Relaxed structures from a DFT study of one added water molecule (whole or as two hydroxyls) in amorphous In-Ga-Zn oxide (In:Ga:Zn = 4:1:1)

They can include metastable forms and reference structures, such as a clean host or a free molecule. Learned potentials proposed many of the starting structures, and made any amorphous part.

A periodic cell (Ga12H2In48O103Zn12), relaxed in r2SCAN:
177
Lattice="13.1555 0 0 0 13.1555 0 0 0 13.1555" pbc="T T T"
O 1.131 0.512 0.156
In 3.55 7.346 0.154
In 8.6 3.585 0.282
In 7.118 6.995 0.435
O 4.71 3.353 0.545
O 9.536 11.185 0.591
O 2.32 5.698 0.696
Ga 11.387 1.494 0.798
O 2.389 11.418 0.879
O 9.575 1.734 1.006
In 5.846 1.676 1.096
In 10.375 6.555 1.065
In 2.991 0.304 1.189
O 11.974 5.176 1.179
O 0.727 8.205 1.231
O 11.592 12.889 1.24
In 0.332 11.936 1.284
O 5.341 10.966 1.445
O 7.376 0.165 1.597
O 8.882 7.979 1.585
In 3.217 4.134 1.744
In 0.526 6.166 1.85
O 7.319 3.029 1.878
O 9.545 4.627 1.99
In 3.6 9.974 1.976
O 6.486 5.99 2.084
O 3.711 7.877 2.214
O 2.695 2.164 2.304
O 12.012 2.477 2.257
O 4.73 0.429 2.522
O 12.254 10.657 2.55
In 10.341 11.461 2.517
Ga 11.277 4.144 2.553
In 8.573 1.48 2.887
O 1.158 4.375 2.92
In 6.332 12.002 2.921
O 1.179 13.151 2.941
O 11.913 7.206 2.969
H 2.497 7.374 3.045
In 0.773 2.21 3.158
In 7.711 4.777 3.183
In 0.01 8.913 3.161
In 5.158 6.921 3.401
O 6.234 8.743 3.439
O 8.427 10.918 3.364
O 3.967 5.062 3.538
In 8.325 8.715 3.47
O 2.029 10.069 3.465
O 1.759 7.138 3.701
O 10.079 0.009 3.839
In 3.81 1.595 4.046
O 7.311 0.35 4.25
O 8.721 6.524 4.209
O 5.412 2.777 4.443
O 8.414 3.078 4.368
O 11.137 4.628 4.353
O 5.269 11.117 4.486
In 1.682 11.926 4.592
In 2.235 5.054 4.692
In 10.79 6.88 4.681
O 10.134 8.924 4.687
O 6.328 5.601 4.783
O 12.793 1.968 4.911
Zn 8.587 12.211 4.933
In 11.734 0.243 5.058
O 2.267 2.788 5.082
In 2.442 8.78 5.167
O 3.155 0.122 5.295
O 4.48 8.004 5.325
Ga 5.792 9.451 5.26
Ga 5.165 4.303 5.441
O 0.173 8.765 5.409
O 12.921 11.773 5.403
Zn 9.472 4.132 5.519
In 7.005 1.915 5.636
O 7.488 8.603 5.652
O 0.596 5.358 5.821
Ga 7.473 6.728 5.783
In 12.465 3.791 5.887
O 2.628 10.68 6.077
In 4.595 12.093 6.289
O 3.79 5.142 6.387
In 9.231 9.422 6.513
Zn 12.61 10.19 6.544
Ga 1.9 2.009 6.733
O 8.548 5.494 6.675
O 11.359 6.624 6.709
O 8.674 11.483 6.654
O 8.606 1.306 6.849
O 6.238 3.505 6.826
In 0.287 7.12 6.826
O 2.378 7.541 6.825
O 5.801 0.617 6.958
O 10.693 3.656 6.971
Ga 4.213 6.956 6.989
O 5.519 10.293 6.963
O 11.265 0.241 7.093
O 6.171 6.838 7.306
O 0.455 2.982 7.471
O 1.435 0.417 7.551
Zn 10.267 1.888 7.62
O 10.981 9.983 7.632
Zn 10.322 11.806 7.776
Ga 2.328 10.803 7.898
O 3.247 2.502 7.965
Zn 12.933 12.827 7.995
In 10.194 5.489 8.068
O 0.526 10.822 8.148
In 7.586 13.123 8.068
In 6.963 5.006 8.202
O 8.866 8.209 8.164
O 3.635 12.095 8.281
In 5.333 2.138 8.496
In 3.303 4.504 8.688
O 3.886 6.578 8.843
O 0.407 7.322 8.857
Zn 7.107 7.937 8.921
O 3.2 9.494 8.858
O 8.736 4.416 9.129
In 5.033 10.498 9.052
O 5.368 4.154 9.204
Ga 0.359 3.332 9.252
O 9.089 12.199 9.321
In 2.487 0.454 9.396
O 6.434 12.047 9.381
O 7.09 1.574 9.539
In 10.316 8.809 9.509
O 10.332 1.77 9.575
O 1.434 4.781 9.62
O 11.918 12.316 9.608
O 11.957 4.236 9.741
In 2.246 7.878 9.674
Zn 8.542 2.679 9.94
O 10.366 6.609 9.886
O 6.632 9.48 9.926
O 7.018 6.321 10.049
Ga 10.428 0.041 10.164
O 4.275 1.246 10.219
O 0.927 1.839 10.239
In 12.401 6.303 10.22
In 0.024 10.747 10.293
Ga 7.787 10.97 10.313
O 12.062 8.979 10.506
O 1.684 12.083 10.584
In 5.036 5.963 10.709
Zn 8.778 5.57 10.858
O 9.279 9.991 10.917
Zn 11.078 3.049 11.004
O 3.69 4.348 10.988
Zn 5.436 12.952 11.005
O 1.429 9.28 11.191
O 4.538 11.198 11.158
O 3.031 6.9 11.322
H 7.01 1.775 11.52
O 9.315 3.575 11.537
In 1.856 5.122 11.773
O 10.186 0.028 11.939
In 3.877 2.547 11.93
In 2.649 10.808 11.948
O 7.129 11.855 11.901
O 0.192 6.433 11.99
Ga 0.714 1.808 12.114
O 12.091 2.203 12.406
O 7.258 1.762 12.466
In 12.955 8.579 12.511
O 1.896 3.135 12.607
O 12.8 10.83 12.613
O 5.346 6.516 12.67
In 5.76 10.307 12.659
Zn 11.158 11.726 12.708
O 4.464 0.693 12.843
O 8.679 5.808 12.827
O 7.208 8.899 12.813
O 10.945 8.088 12.949
In 9.236 9.282 12.927
O 3.842 9.363 13.032
In 8.426 13.071 13.006

A periodic cell (Ga12H2In48O103Zn12), relaxed in HSE06:
177
Lattice="13.1555 0 0 0 13.1555 0 0 0 13.1555" pbc="T T T"
O 1.144 0.523 0.169
In 3.571 7.335 0.154
In 8.613 3.571 0.287
In 7.123 6.997 0.432
O 4.68 3.335 0.549
O 9.554 11.176 0.592
O 2.32 5.705 0.697
Ga 11.392 1.498 0.823
O 2.396 11.435 0.879
O 9.583 1.737 1.029
In 10.356 6.552 1.018
In 5.849 1.683 1.074
In 2.997 0.32 1.177
O 11.968 5.222 1.198
O 0.692 8.206 1.226
O 11.6 12.894 1.245
In 0.34 11.949 1.292
O 5.326 10.947 1.478
O 7.374 0.166 1.592
O 8.893 7.974 1.585
In 3.197 4.13 1.742
O 7.318 3.031 1.858
In 0.529 6.186 1.87
O 9.546 4.624 1.971
In 3.573 9.964 1.961
O 6.497 5.999 2.078
O 12.034 2.51 2.243
O 3.728 7.878 2.203
O 2.679 2.161 2.316
O 4.732 0.452 2.497
In 10.354 11.468 2.513
Ga 11.278 4.163 2.55
O 12.265 10.676 2.572
In 8.56 1.483 2.885
O 1.163 4.381 2.918
In 6.32 12.023 2.917
O 11.956 7.215 3.016
H 2.513 7.367 3.049
O 1.156 13.154 2.96
In 0.769 2.216 3.181
In 7.715 4.783 3.167
In 0.009 8.926 3.157
O 8.453 10.91 3.341
In 5.158 6.912 3.394
O 3.954 5.062 3.509
O 6.257 8.708 3.466
In 8.332 8.714 3.465
O 2.033 10.066 3.462
O 1.781 7.139 3.7
O 10.095 0.004 3.839
In 3.8 1.585 4.042
O 7.324 0.362 4.242
O 8.719 6.509 4.204
O 11.13 4.633 4.348
O 8.395 3.081 4.357
O 5.386 2.755 4.483
O 5.366 11.131 4.523
In 1.682 11.919 4.588
In 2.244 5.043 4.682
In 10.783 6.879 4.669
O 10.109 8.9 4.696
O 6.322 5.587 4.764
O 12.745 2.002 4.901
Zn 8.582 12.19 4.911
In 11.74 0.254 5.056
O 2.251 2.76 5.082
O 3.199 0.065 5.239
In 2.443 8.775 5.161
O 4.477 8.006 5.318
Ga 5.805 9.441 5.273
O 0.186 8.771 5.418
O 12.94 11.809 5.432
Zn 9.466 4.134 5.507
Ga 5.179 4.295 5.458
In 7.001 1.903 5.644
O 7.489 8.593 5.68
O 0.616 5.343 5.823
Ga 7.457 6.722 5.763
In 12.449 3.813 5.9
O 2.62 10.666 6.068
In 4.61 12.084 6.295
O 3.793 5.145 6.361
In 9.234 9.411 6.52
Zn 12.62 10.198 6.551
O 8.669 11.46 6.632
O 8.523 5.494 6.661
O 11.376 6.606 6.68
Ga 1.892 2.056 6.763
O 6.251 3.5 6.833
In 0.3 7.111 6.81
O 2.379 7.541 6.811
O 8.584 1.306 6.877
O 5.797 0.616 6.976
O 10.68 3.684 6.978
Ga 4.204 6.948 6.977
O 5.481 10.278 6.976
O 11.261 0.251 7.083
O 6.159 6.819 7.294
O 0.438 3.001 7.485
O 1.447 0.458 7.569
Zn 10.262 1.902 7.62
O 10.976 9.996 7.625
Zn 10.293 11.819 7.745
Ga 2.338 10.778 7.886
O 3.257 2.559 7.95
In 10.145 5.557 8.03
Zn 12.937 12.826 7.971
In 7.567 13.151 8.11
In 6.949 5.009 8.201
O 8.913 8.168 8.159
O 0.541 10.842 8.156
O 3.627 12.08 8.278
In 5.316 2.15 8.496
In 3.305 4.521 8.711
O 3.872 6.577 8.838
O 0.414 7.3 8.847
Zn 7.13 7.933 8.897
O 3.194 9.489 8.876
O 8.731 4.446 9.119
In 5.027 10.497 9.057
O 5.362 4.159 9.199
Ga 0.381 3.301 9.276
O 9.076 12.188 9.313
In 2.48 0.42 9.407
O 6.423 12.052 9.402
O 7.063 1.598 9.549
In 10.343 8.807 9.509
O 10.294 1.755 9.578
O 1.44 4.763 9.641
O 11.93 12.341 9.614
In 2.233 7.884 9.689
O 11.993 4.176 9.801
Zn 8.53 2.701 9.927
O 10.419 6.599 9.864
O 6.636 9.481 9.879
O 7.006 6.324 10.038
Ga 10.417 0.026 10.156
O 4.244 1.253 10.208
In 12.438 6.22 10.184
O 0.948 1.816 10.256
In 0.032 10.779 10.3
Ga 7.776 10.953 10.316
O 12.062 9.046 10.509
O 1.695 12.077 10.611
In 5.036 5.978 10.704
Zn 8.781 5.573 10.848
O 9.255 9.951 10.904
Zn 11.055 3.01 11.021
O 3.705 4.365 11.002
Zn 5.404 12.945 11.007
O 1.425 9.285 11.194
O 4.539 11.178 11.179
O 3.042 6.909 11.322
H 7.024 1.752 11.52
O 9.297 3.58 11.543
In 1.868 5.137 11.781
O 10.161 0.006 11.928
In 3.864 2.557 11.92
O 0.203 6.446 11.948
O 7.134 11.819 11.917
In 2.648 10.79 11.957
Ga 0.713 1.81 12.125
O 12.088 2.176 12.418
O 7.267 1.728 12.463
In 12.943 8.578 12.49
O 1.894 3.145 12.586
O 12.815 10.84 12.634
O 5.361 6.533 12.655
In 5.754 10.311 12.694
Zn 11.172 11.741 12.717
O 4.46 0.709 12.828
O 8.679 5.819 12.819
O 7.203 8.909 12.841
O 10.934 8.101 12.94
In 9.229 9.289 12.922
O 3.836 9.356 13.041
In 8.421 13.042 13.009

A periodic cell (Ga12In48O102Zn12), relaxed in r2SCAN:
174
Lattice="13.1555 0 0 0 13.1555 0 0 0 13.1555" pbc="T T T"
O 1.259 0.547 0.144
In 3.594 7.278 0.166
In 8.653 3.572 0.299
O 4.757 3.434 0.366
In 7.151 6.99 0.458
O 9.59 11.207 0.582
O 2.341 5.638 0.7
Ga 11.487 1.544 0.798
O 2.447 11.432 0.834
In 6.003 1.76 0.923
In 3.162 0.316 1.055
O 9.684 1.777 1.067
In 10.463 6.592 1.153
O 11.689 12.924 1.207
O 12.117 5.249 1.264
O 0.745 8.225 1.262
In 0.411 11.968 1.3
O 5.309 10.989 1.428
O 7.465 0.179 1.573
O 8.9 7.98 1.604
In 3.316 4.098 1.738
O 7.356 3.066 1.941
In 3.585 9.928 1.927
O 9.637 4.655 2.015
In 0.667 6.229 2.022
O 6.5 5.973 2.093
O 2.764 2.134 2.237
O 3.792 7.869 2.162
O 12.113 2.501 2.271
O 4.842 0.508 2.417
In 10.369 11.519 2.497
Ga 11.383 4.169 2.573
O 12.284 10.7 2.557
In 8.598 1.503 2.905
O 1.236 4.321 2.923
In 6.37 12.04 2.867
O 11.798 7.288 2.965
O 1.165 13.141 2.992
In 0.854 2.174 3.199
In 7.776 4.806 3.196
In 13.132 8.924 3.178
In 5.166 6.919 3.39
O 6.277 8.731 3.425
O 2.002 10.062 3.409
O 8.462 10.938 3.359
In 8.362 8.739 3.482
O 4.028 4.998 3.58
O 10.105 0.028 3.848
O 1.555 7.027 3.868
In 3.866 1.543 3.998
O 7.32 0.39 4.247
O 8.763 6.507 4.263
O 8.414 3.109 4.425
O 11.24 4.649 4.389
O 5.384 11.135 4.482
O 5.409 2.749 4.591
In 1.676 11.878 4.61
In 2.208 5.107 4.652
O 10.129 8.944 4.742
O 6.363 5.576 4.814
In 10.82 6.918 4.75
O 12.831 1.961 4.948
Zn 8.579 12.234 4.924
O 2.292 2.712 5.025
In 2.434 8.652 5
In 11.738 0.262 5.089
O 3.209 0.049 5.226
Ga 5.818 9.443 5.226
O 4.508 7.981 5.279
Ga 5.113 4.347 5.413
O 0.11 8.751 5.427
Zn 9.552 4.149 5.503
O 12.937 11.802 5.519
In 7.007 1.938 5.683
O 7.489 8.58 5.658
Ga 7.508 6.709 5.808
In 12.515 3.776 5.943
O 2.66 10.559 6.003
O 0.799 5.203 6.119
In 4.615 12.04 6.268
O 3.768 5.216 6.367
In 9.187 9.464 6.532
Zn 12.582 10.148 6.566
Ga 1.888 1.943 6.672
O 8.58 5.466 6.729
O 8.659 11.52 6.659
O 8.615 1.313 6.82
O 11.418 6.541 6.753
In 0.348 7.093 6.796
O 5.799 0.583 6.937
O 2.423 7.655 6.851
O 10.717 3.607 6.978
Ga 4.241 7.033 6.969
O 5.506 10.228 6.964
O 11.253 0.263 7.123
O 6.022 3.585 7.066
O 6.182 6.812 7.322
O 1.47 0.342 7.492
O 0.47 2.877 7.509
Zn 10.212 1.894 7.715
O 10.954 9.985 7.659
O 3.272 2.533 7.819
Ga 2.386 10.588 7.822
Zn 10.319 11.821 7.778
Zn 12.953 12.728 7.895
In 7.601 0.002 8.081
In 10.25 5.349 8.133
O 0.588 10.693 8.147
In 7.064 4.96 8.22
O 8.82 8.242 8.164
O 3.612 11.974 8.241
In 3.225 4.53 8.421
In 5.227 2.04 8.472
O 3.931 6.51 8.817
O 0.553 7.064 8.849
Zn 7.069 7.931 8.888
O 3.267 9.408 8.944
In 5.065 10.51 9.07
O 8.738 4.279 9.21
Ga 0.416 3.282 9.271
O 9.101 12.215 9.341
In 2.425 0.287 9.371
O 7.047 1.676 9.374
O 6.459 12.062 9.397
In 10.267 8.816 9.501
O 11.94 12.226 9.55
O 10.287 1.755 9.646
O 12.056 4.29 9.724
In 2.283 7.788 9.71
O 1.676 4.532 9.779
O 10.29 6.589 9.871
O 6.661 9.473 9.938
O 4.695 3.97 10.046
O 6.988 6.221 9.962
O 4.197 1.13 10.122
Ga 10.501 0.017 10.158
O 0.875 1.702 10.188
In 12.32 6.457 10.228
In 0.026 10.647 10.262
Ga 7.822 10.985 10.33
Zn 8.372 2.572 10.369
O 12.09 8.814 10.423
O 1.651 11.985 10.613
In 5.046 5.992 10.682
Zn 8.844 5.496 10.899
O 9.313 9.998 10.938
Zn 11.174 3.021 10.957
Zn 5.509 12.973 11.037
O 1.444 9.158 11.203
O 4.563 11.214 11.172
O 3.049 6.622 11.321
O 9.503 3.636 11.599
In 4.115 2.629 11.673
O 10.284 0.05 11.939
In 1.666 5.098 11.865
In 2.671 10.727 11.917
O 7.187 11.865 11.92
O 0.125 6.443 11.997
Ga 0.83 1.776 12.052
O 2.13 3.119 12.32
O 7.443 1.929 12.421
O 12.239 2.273 12.419
O 5.391 6.488 12.63
In 12.956 8.576 12.573
O 12.83 10.792 12.575
O 4.62 0.766 12.716
In 5.79 10.319 12.663
Zn 11.209 11.733 12.727
O 8.676 5.797 12.843
O 7.221 8.892 12.822
In 8.465 0.077 12.926
O 10.946 8.087 12.942
O 3.865 9.292 12.963
In 9.247 9.304 12.964

A periodic cell (Ga12H2In48O103Zn12), relaxed in r2SCAN:
177
Lattice="13.1555 0 0 0 13.1555 0 0 0 13.1555" pbc="T T T"
O 1.156 0.573 0.183
In 3.367 7.412 0.244
In 7.151 6.857 0.334
O 4.721 3.362 0.383
In 8.655 3.701 0.355
O 9.618 11.108 0.549
O 2.341 5.596 0.68
Ga 11.402 1.476 0.772
In 5.963 1.597 0.864
O 2.477 11.474 0.88
O 9.583 1.727 0.954
In 3.031 0.359 1.148
In 10.511 6.62 1.059
O 0.876 8.144 1.129
O 12.06 5.179 1.207
O 11.622 12.862 1.183
In 0.391 11.946 1.266
O 5.437 10.945 1.386
O 7.441 0.124 1.55
O 8.876 7.927 1.541
O 7.307 2.971 1.848
In 3.336 4.143 1.77
O 6.502 5.908 2.033
In 0.62 6.172 1.953
In 3.68 10.028 1.996
O 9.58 4.632 2.05
O 12.03 2.451 2.237
O 2.739 2.2 2.261
O 3.768 7.957 2.256
O 4.803 0.48 2.442
Ga 11.341 4.135 2.549
O 12.341 10.654 2.547
In 10.424 11.433 2.451
In 8.576 1.463 2.845
O 1.183 0.015 2.935
O 11.863 7.265 2.855
In 6.355 12.016 2.874
O 1.152 4.329 2.956
In 0.08 8.876 3.108
In 0.798 2.199 3.16
In 7.717 4.759 3.218
In 5.182 6.926 3.347
O 8.47 10.879 3.252
In 8.386 8.668 3.424
O 2.013 10.083 3.39
O 6.327 8.706 3.452
O 3.962 5.059 3.573
O 10.116 0.009 3.766
O 1.504 7.029 3.841
In 3.849 1.597 3.994
O 7.333 0.319 4.262
O 8.723 6.473 4.26
O 5.194 11.048 4.349
O 8.404 3.04 4.395
O 11.214 4.63 4.359
O 5.419 2.791 4.506
In 10.816 6.859 4.591
O 10.149 8.89 4.63
In 1.61 11.88 4.565
In 2.146 5.115 4.689
O 6.29 5.595 4.761
Zn 8.665 12.135 4.758
O 12.814 1.988 4.914
In 2.484 8.653 4.947
In 11.709 0.295 5.062
O 2.302 2.769 5.059
O 3.094 0.123 5.2
Ga 5.901 9.491 5.216
Ga 5.09 4.346 5.445
O 4.566 8.098 5.365
O 0.169 8.815 5.382
O 12.882 11.818 5.449
Zn 9.504 4.149 5.49
In 6.973 1.922 5.662
O 7.512 8.568 5.732
Ga 7.403 6.676 5.838
In 12.435 3.754 5.995
O 2.724 10.596 5.957
In 4.486 12.054 6.142
O 0.743 5.167 6.201
O 3.732 5.22 6.372
In 9.339 9.286 6.503
O 8.882 11.392 6.465
O 11.393 6.635 6.603
Zn 12.709 10.212 6.593
Ga 1.916 1.931 6.662
O 8.409 5.35 6.67
In 0.332 7.145 6.737
O 2.409 7.639 6.778
O 5.697 0.558 6.863
O 5.926 10.693 6.902
O 5.991 3.547 6.976
O 10.624 3.662 6.993
Ga 4.233 7.045 7.002
O 11.134 0.427 7.075
O 8.311 1.23 7.079
O 6.141 6.772 7.333
O 1.479 0.314 7.483
O 0.342 2.671 7.519
O 11.025 9.927 7.632
In 7.45 12.514 7.606
Zn 9.935 2.012 7.742
Zn 10.505 11.801 7.678
Ga 2.455 10.527 7.781
O 3.229 2.545 7.902
Zn 12.84 0.32 8.036
In 10.05 5.782 7.977
O 9.023 7.932 8.113
O 0.708 10.471 8.171
O 3.63 11.962 8.196
In 5.261 1.955 8.397
In 7.068 4.717 8.406
In 3.159 4.565 8.479
O 3.507 9.33 8.74
O 3.851 6.525 8.823
O 0.463 7.232 8.804
Zn 7.139 7.815 8.819
In 5.129 10.658 9.082
O 9.1 11.992 9.133
O 8.968 4.539 9.206
In 2.519 0.281 9.332
Ga 0.388 3.166 9.276
O 6.52 12.276 9.433
O 11.947 12.401 9.42
In 10.454 8.749 9.498
O 6.619 2.953 9.601
O 1.42 4.658 9.641
In 2.254 7.914 9.638
O 6.801 9.531 9.596
O 9.908 1.641 9.663
O 12.012 3.993 9.833
O 10.574 6.626 9.909
O 6.87 6.207 9.968
O 4.291 1.114 10.097
In 12.536 6.036 10.089
Ga 10.334 13.058 10.05
O 0.904 1.62 10.162
In 0.105 10.819 10.193
Ga 7.922 10.899 10.255
O 4.105 4.22 10.441
O 12.153 9.128 10.505
Zn 8.115 2.237 10.557
O 1.715 12.091 10.651
In 4.962 6.13 10.772
Zn 10.942 2.851 10.938
Zn 9.05 5.434 10.902
O 9.364 9.867 10.864
O 1.556 9.288 11.121
O 4.647 11.232 11.165
Zn 5.695 13.034 11.186
O 2.97 6.817 11.329
H 6.615 3.875 11.511
O 9.272 3.438 11.619
In 3.953 2.536 11.676
In 1.825 5.101 11.774
O 10.23 13.002 11.835
O 0.192 6.407 11.905
O 7.298 11.55 11.907
O 7.113 1.217 12.038
Ga 0.722 1.736 12.034
In 2.727 10.827 11.96
O 12.104 2.132 12.349
O 1.993 3.092 12.293
O 6.699 4.281 12.395
In 13.03 8.57 12.416
O 7.243 8.723 12.621
In 5.821 10.18 12.639
O 12.95 10.836 12.612
O 5.221 6.646 12.747
Zn 11.249 11.622 12.663
O 4.427 0.737 12.761
O 8.921 5.896 12.787
H 5.833 4.045 12.936
In 9.241 9.221 12.88
In 8.479 12.951 12.943
O 11.051 8.199 13.004
O 3.855 9.371 13.021

A periodic cell (Ga12H2In48O103Zn12), relaxed in HSE06:
177
Lattice="13.1555 0 0 0 13.1555 0 0 0 13.1555" pbc="T T T"
O 1.186 0.576 0.194
In 3.516 7.352 0.191
In 7.192 6.874 0.348
O 4.707 3.367 0.368
In 8.678 3.705 0.37
O 9.621 11.119 0.562
O 2.356 5.641 0.679
Ga 11.413 1.498 0.812
In 5.974 1.615 0.836
O 2.467 11.475 0.859
O 9.602 1.755 1.004
In 3.064 0.351 1.112
In 10.52 6.655 1.088
O 12.07 5.23 1.241
O 0.758 8.177 1.161
O 11.63 12.881 1.204
In 0.393 11.967 1.287
O 5.382 10.934 1.405
O 7.44 0.121 1.54
O 8.889 7.939 1.566
In 3.279 4.107 1.738
O 7.308 2.973 1.833
In 3.62 9.987 1.941
O 9.585 4.647 2.047
O 6.52 5.924 2.024
In 0.641 6.207 1.955
O 12.062 2.492 2.247
O 3.805 7.933 2.176
O 2.726 2.159 2.259
O 4.816 0.501 2.4
In 10.416 11.45 2.464
Ga 11.343 4.162 2.559
O 12.334 10.694 2.604
In 8.556 1.472 2.843
O 1.198 4.331 2.902
O 11.818 7.291 2.896
In 6.33 12.034 2.855
O 1.108 0.011 2.984
In 0.04 8.886 3.099
In 0.807 2.204 3.202
In 7.722 4.772 3.208
In 5.168 6.906 3.333
O 8.492 10.877 3.258
In 8.365 8.677 3.438
O 2.015 10.086 3.384
O 3.958 5.049 3.506
O 6.319 8.668 3.462
O 1.519 7.064 3.796
O 10.117 13.149 3.796
In 3.847 1.576 3.978
O 7.337 0.348 4.243
O 8.71 6.451 4.281
O 8.384 3.058 4.385
O 11.192 4.647 4.36
O 5.328 11.078 4.403
O 5.385 2.761 4.561
In 2.174 5.144 4.623
In 10.784 6.865 4.615
In 1.627 11.883 4.567
O 6.278 5.563 4.747
O 10.102 8.884 4.674
Zn 8.623 12.129 4.769
O 12.774 2.023 4.929
In 2.455 8.666 4.946
O 2.284 2.722 5.023
O 3.188 0.033 5.121
In 11.702 0.324 5.06
Ga 5.854 9.44 5.232
O 4.505 8.044 5.276
O 0.148 8.806 5.38
Zn 9.493 4.145 5.503
Ga 5.103 4.328 5.48
O 12.94 11.911 5.587
In 6.982 1.921 5.656
O 7.492 8.549 5.722
Ga 7.372 6.658 5.83
In 12.431 3.798 5.987
O 0.7 5.242 6.021
O 2.67 10.588 5.966
In 4.528 12.021 6.166
O 3.714 5.205 6.346
In 9.265 9.299 6.516
O 8.739 11.401 6.51
O 11.39 6.635 6.614
Zn 12.645 10.171 6.555
Ga 1.904 2.033 6.692
O 8.39 5.357 6.697
In 0.334 7.136 6.724
O 2.397 7.649 6.762
O 5.76 0.532 6.904
O 5.683 10.45 6.929
O 8.385 1.297 7.043
O 6.022 3.542 6.986
O 10.642 3.663 6.984
Ga 4.204 7.025 6.952
O 11.166 0.335 7.074
O 6.087 6.815 7.278
O 1.506 0.432 7.507
O 0.482 2.939 7.511
O 10.976 9.935 7.606
Zn 10.056 1.983 7.749
Zn 10.404 11.787 7.678
In 7.536 12.687 7.727
Ga 2.408 10.59 7.786
Zn 12.958 12.813 7.776
O 3.289 2.605 7.854
In 10.029 5.829 7.974
O 9.009 7.951 8.124
O 0.63 10.762 8.126
O 3.618 11.987 8.197
In 5.245 1.971 8.397
In 7.139 4.629 8.425
In 3.156 4.577 8.494
O 3.827 6.538 8.8
O 0.477 7.219 8.788
Zn 7.094 7.805 8.768
O 3.348 9.402 8.832
In 5.09 10.612 9.057
O 9.032 4.551 9.22
O 9.091 12.025 9.185
Ga 0.43 3.162 9.305
In 2.497 0.289 9.351
O 6.506 12.213 9.423
O 6.713 2.848 9.542
In 10.438 8.759 9.505
O 11.95 12.33 9.456
O 6.749 9.494 9.622
O 9.963 1.63 9.671
O 1.464 4.666 9.711
In 2.242 7.88 9.678
O 12.068 3.991 9.884
O 6.858 6.162 9.877
O 10.597 6.646 9.891
O 4.274 1.129 10.086
In 12.54 6.036 10.069
Ga 10.392 13.055 10.069
O 1.008 1.677 10.232
O 4.232 4.157 10.344
In 0.092 10.817 10.251
Ga 7.876 10.869 10.255
O 12.148 9.125 10.485
Zn 8.17 2.201 10.589
O 1.723 12.063 10.644
In 4.981 6.086 10.701
Zn 9.111 5.423 10.921
O 9.323 9.845 10.858
Zn 10.976 2.843 10.958
O 1.524 9.263 11.153
O 4.643 11.219 11.165
Zn 5.668 13.028 11.168
O 3.004 6.761 11.321
H 6.636 3.82 11.515
O 9.304 3.43 11.645
In 3.942 2.56 11.661
In 1.764 5.134 11.825
O 10.213 13.021 11.849
O 0.167 6.441 11.884
In 2.728 10.798 11.936
O 7.285 11.536 11.91
O 7.125 1.194 12.04
Ga 0.752 1.776 12.084
O 12.129 2.135 12.387
O 2.019 3.144 12.354
O 6.727 4.225 12.391
In 12.995 8.582 12.429
O 5.319 6.622 12.648
O 12.931 10.849 12.63
O 4.436 0.764 12.736
O 7.237 8.762 12.704
In 5.806 10.199 12.658
Zn 11.249 11.67 12.697
O 8.934 5.901 12.797
H 5.86 4.036 12.919
In 9.231 9.245 12.891
In 8.463 12.925 12.937
O 11.018 8.209 12.993
O 3.852 9.345 12.986
